Relaxed crystal structures

CsZnInTe3 (Pmn21), relaxed in r2SCAN:
{"group": "Pmn2_1", "cell": {"a": 4.467, "b": 14.013, "c": 7.341}, "sites": [["Cs", "2a", 0, 0.5737, 0.375], ["Zn", "2a", 0, 0.0438, -0.0406], ["In", "2a", 0, 0.2289, 0.4882], ["Te", "2a", 0, 0.0432, 0.3316], ["Te", "2a", 0, 0.2195, 0.8619], ["Te", "2a", 0, 0.6608, 0.8685]]}

CsZnInTe3 (Amm2), relaxed in r2SCAN:
{"group": "Amm2", "cell": {"a": 8.77, "b": 8.76, "c": 23.897}, "sites": [["Zn", "8f", 0.2486, 0.2506, 0], ["Te", "4d", 0, 0.2658, 0.0639], ["Te", "4e", 0.5, 0.2757, 0.0631], ["In", "2a", 0, 0, 0.1302], ["In", "2b", 0.5, 0, 0.1211], ["Te", "4c", 0.2622, 0, 0.1984], ["Cs", "4c", 0.2358, 0, 0.6701], ["Te", "4c", 0.2729, 0, 0.9382], ["Te", "4c", 0.2621, 0, 0.4346], ["In", "2a", 0, 0, 0.8787], ["In", "2a", 0, 0, 0.3671], ["Te", "4d", 0, 0.2354, 0.8003], ["Cs", "4e", 0.5, 0.2634, 0.8304]]}

CsZnAlS3 (Amm2), relaxed in PBEsol:
{"group": "Amm2", "cell": {"a": 7.489, "b": 7.48, "c": 20.629}, "sites": [["Zn", "8f", 0.2457, 0.2476, 0], ["S", "4d", 0, 0.2532, 0.0685], ["S", "4e", 0.5, 0.2579, 0.0645], ["Al", "2a", 0, 0, 0.129], ["Al", "2b", 0.5, 0, 0.1216], ["S", "4c", 0.2591, 0, 0.1885], ["Cs", "4c", 0.243, 0, 0.6739], ["S", "4c", 0.2567, 0, 0.9331], ["S", "4c", 0.2502, 0, 0.4336], ["Al", "2a", 0, 0, 0.8761], ["Al", "2a", 0, 0, 0.3717], ["S", "4d", 0, 0.2434, 0.8105], ["Cs", "4e", 0.5, 0.2593, 0.8267]]}

CsZnGaSe3 (Amm2), relaxed in r2SCAN:
{"group": "Amm2", "cell": {"a": 7.894, "b": 7.885, "c": 22.071}, "sites": [["Zn", "8f", 0.2454, 0.2466, 0], ["Se", "4d", 0, 0.2571, 0.0678], ["Se", "4e", 0.5, 0.2616, 0.064], ["Ga", "2a", 0, 0, 0.1275], ["Ga", "2b", 0.5, 0, 0.1205], ["Se", "4c", 0.2594, 0, 0.1893], ["Cs", "4c", 0.2422, 0, 0.6739], ["Se", "4c", 0.2605, 0, 0.9337], ["Se", "4c", 0.254, 0, 0.4342], ["Ga", "2a", 0, 0, 0.8772], ["Ga", "2a", 0, 0, 0.3731], ["Se", "4d", 0, 0.243, 0.8097], ["Cs", "4e", 0.5, 0.2606, 0.8267]]}

CsZnGaS3 (Amm2), relaxed in r2SCAN:
{"group": "Amm2", "cell": {"a": 7.548, "b": 7.539, "c": 21.105}, "sites": [["Zn", "8f", 0.2455, 0.2475, 0], ["S", "4d", 0, 0.2531, 0.0672], ["S", "4e", 0.5, 0.257, 0.063], ["Ga", "2a", 0, 0, 0.1272], ["Ga", "2b", 0.5, 0, 0.1201], ["S", "4c", 0.2589, 0, 0.1869], ["Cs", "4c", 0.2435, 0, 0.6737], ["S", "4c", 0.2559, 0, 0.9345], ["S", "4c", 0.25, 0, 0.435], ["Ga", "2a", 0, 0, 0.8776], ["Ga", "2a", 0, 0, 0.3735], ["S", "4d", 0, 0.2436, 0.8121], ["Cs", "4e", 0.5, 0.2585, 0.8269]]}

CsZnAlS3 (Amm2), relaxed in r2SCAN:
{"group": "Amm2", "cell": {"a": 7.548, "b": 7.538, "c": 20.984}, "sites": [["Zn", "8f", 0.2454, 0.2472, 0], ["S", "4d", 0, 0.2504, 0.0678], ["S", "4e", 0.5, 0.2539, 0.0634], ["Al", "2a", 0, 0, 0.1274], ["Al", "2b", 0.5, 0, 0.1205], ["S", "4c", 0.2585, 0, 0.1854], ["Cs", "4c", 0.2436, 0, 0.6738], ["S", "4c", 0.2531, 0, 0.9337], ["S", "4c", 0.2474, 0, 0.4347], ["Al", "2a", 0, 0, 0.8771], ["Al", "2a", 0, 0, 0.3736], ["S", "4d", 0, 0.2444, 0.8136], ["Cs", "4e", 0.5, 0.2588, 0.8267]]}

KZn2InTe4 (Ama2), relaxed in r2SCAN:
{"group": "Ama2", "cell": {"a": 12.184, "b": 12.268, "c": 7.297}, "sites": [["K", "4a", 0, 0, 0], ["In", "4b", 0.25, 0.1412, 0.3918], ["Zn", "8c", 0.1164, 0.2736, 0.8724], ["Te", "8c", 0.0801, 0.2659, 0.2328], ["Te", "4b", 0.25, 0.9287, 0.2428], ["Te", "4b", 0.25, 0.1092, 0.77]]}

CsZn2InTe4 (Ama2), relaxed in r2SCAN:
{"group": "Ama2", "cell": {"a": 12.321, "b": 13.064, "c": 7.352}, "sites": [["Cs", "4a", 0, 0, 0], ["In", "4b", 0.25, 0.1351, 0.4026], ["Zn", "8c", 0.1131, 0.2781, 0.8904], ["Te", "8c", 0.0816, 0.2542, 0.2496], ["Te", "4b", 0.25, 0.9273, 0.286], ["Te", "4b", 0.25, 0.1292, 0.7827]]}

NaZn2InTe4 (Pmn21), relaxed in r2SCAN:
{"group": "Pmn2_1", "cell": {"a": 9.037, "b": 7.875, "c": 7.448}, "sites": [["Zn", "4b", 0.2517, 0.3397, 0], ["Na", "2a", 0, 0.8416, 0.0056], ["In", "2a", 0, 0.1811, 0.5002], ["Te", "2a", 0, 0.8316, 0.4089], ["Te", "2a", 0, 0.2025, 0.8783], ["Te", "4b", 0.244, 0.3527, 0.3575]]}

NaZnInTe3 (Cc), relaxed in r2SCAN:
{"group": "Cc", "cell": {"a": 13.983, "b": 8.123, "c": 7.395, "beta": 89.9}, "sites": [["Na", "4a", 0, 0.1611, 0.5], ["Zn", "4a", 0.1635, 0.3488, 0.0223], ["In", "4a", 0.8307, 0.3362, 0.0128], ["Te", "4a", 0.1781, 0.3532, 0.3798], ["Te", "4a", 0.8107, 0.3333, 0.396], ["Te", "4a", 0.0055, 0.2064, 0.9126]]}

KZnInTe3 (Cc), relaxed in r2SCAN:
{"group": "Cc", "cell": {"a": 14.38, "b": 8.605, "c": 7.367, "beta": 89.4}, "sites": [["K", "4a", 0, 0.1688, 0.495], ["Zn", "4a", 0.1638, 0.3554, 0.0788], ["In", "4a", 0.8298, 0.3426, 0.0637], ["Te", "4a", 0.201, 0.3739, 0.4256], ["Te", "4a", 0.7897, 0.3544, 0.4398], ["Te", "4a", 0.0059, 0.2335, 0.976]]}

NaZnInTe3 (Cc), relaxed in r2SCAN:
{"group": "Cc", "cell": {"a": 7.928, "b": 14.242, "c": 7.704, "beta": 107.2}, "sites": [["Na", "4a", 0, 0.0772, 0], ["Zn", "4a", 0.0156, 0.4172, -0.0349], ["In", "4a", -0.0121, 0.7389, -0.0296], ["Te", "4a", 0.4012, 0.0684, 0.1062], ["Te", "4a", 0.3542, 0.3954, 0.0954], ["Te", "4a", 0.3653, 0.7677, 0.083]]}

NaZnInTe3 (P21), relaxed in r2SCAN:
{"group": "P2_1", "cell": {"a": 8.075, "b": 7.397, "c": 8.083, "beta": 119.59}, "sites": [["Na", "2a", 0.1637, 0.5, 0.1558], ["Zn", "2a", 0.507, 0.0225, 0.1702], ["In", "2a", 0.1822, 0.0136, 0.5121], ["Te", "2a", 0.5214, 0.379, 0.1452], ["Te", "2a", 0.1729, 0.3976, 0.5318], ["Te", "2a", 0.2143, 0.9124, 0.2]]}
